Relaxed crystal structures

ScFeCo (Imma), relaxed in PBE:
{"group": "Imma", "cell": {"a": 5.012, "b": 4.905, "c": 6.857}, "sites": [["Sc", "4e", 0, 0.25, 0.3755], ["Fe", "4a", 0, 0, 0], ["Co", "4d", 0.25, 0.25, 0.75]]}

Sc2Co3Si (P63/mmc), relaxed in PBE:
{"group": "P6_3/mmc", "cell": {"a": 5.013, "c": 7.49}, "sites": [["Sc", "4f", "1/3", "2/3", 0.5608], ["Si", "2a", 0, 0, 0], ["Co", "6h", 0.1706, 0.3412, 0.25]]}

ScFeCo (P4122), relaxed in PBE:
{"group": "P4_122", "cell": {"a": 4.918, "c": 6.989}, "sites": [["Sc", "4c", 0.2515, 0.2515, 0.375], ["Fe", "4a", 0, 0.2495, 0], ["Co", "4b", 0.5, 0.2456, 0]]}

ScFeCo (Cmcm), relaxed in PBE:
{"group": "Cmcm", "cell": {"a": 5.011, "b": 8.431, "c": 7.962}, "sites": [["Sc", "8f", 0, 0.3326, 0.5635], ["Fe", "4a", 0, 0, 0], ["Fe", "4c", 0, 0.172, 0.25], ["Co", "8g", 0.2526, 0.9171, 0.25]]}

ScFeCo2 (R-3m), relaxed in PBE:
{"group": "R-3m", "cell": {"a": 4.906, "c": 23.402}, "sites": [["Sc", "3a", 0, 0, 0], ["Sc", "6c", 0, 0, 0.141], ["Fe", "3b", 0, 0, 0.5], ["Fe", "6c", 0, 0, 0.3344], ["Co", "18h", 0.5027, 0.4973, 0.0838]]}

Sc4Fe5Co3 (P2), relaxed in PBE:
{"group": "P2", "cell": {"a": 4.926, "b": 4.927, "c": 6.988, "beta": 90.24}, "sites": [["Sc", "2e", 0.2506, 0.25, 0.3757], ["Sc", "2e", 0.2507, 0.7488, 0.1259], ["Fe", "1a", 0, 0.2473, 0], ["Fe", "1b", 0, 0.748, 0.5], ["Fe", "1c", 0.5, 0.2488, 0], ["Fe", "2e", 0.7504, -0.0016, 0.2498], ["Co", "1d", 0.5, 0.7515, 0.5], ["Co", "2e", 0.7515, 0.4982, 0.2495]]}

ScFe2Co (R-3m), relaxed in PBE:
{"group": "R-3m", "cell": {"a": 4.866, "c": 24.104}, "sites": [["Sc", "3a", 0, 0, 0], ["Sc", "6c", 0, 0, 0.1429], ["Co", "3b", 0, 0, 0.5], ["Co", "6c", 0, 0, 0.3331], ["Fe", "18h", 0.5011, 0.4989, 0.0835]]}

Sc2MnCo3 (R-3m), relaxed in PBE:
{"group": "R-3m", "cell": {"a": 4.964, "c": 11.619}, "sites": [["Sc", "6c", 0, 0, 0.3738], ["Mn", "3a", 0, 0, 0], ["Co", "9d", 0.5, 0, 0.5]]}

Sc2FeCo3 (R-3m), relaxed in PBE:
{"group": "R-3m", "cell": {"a": 4.965, "c": 11.677}, "sites": [["Sc", "6c", 0, 0, 0.3738], ["Fe", "3a", 0, 0, 0], ["Co", "9d", 0.5, 0, 0.5]]}
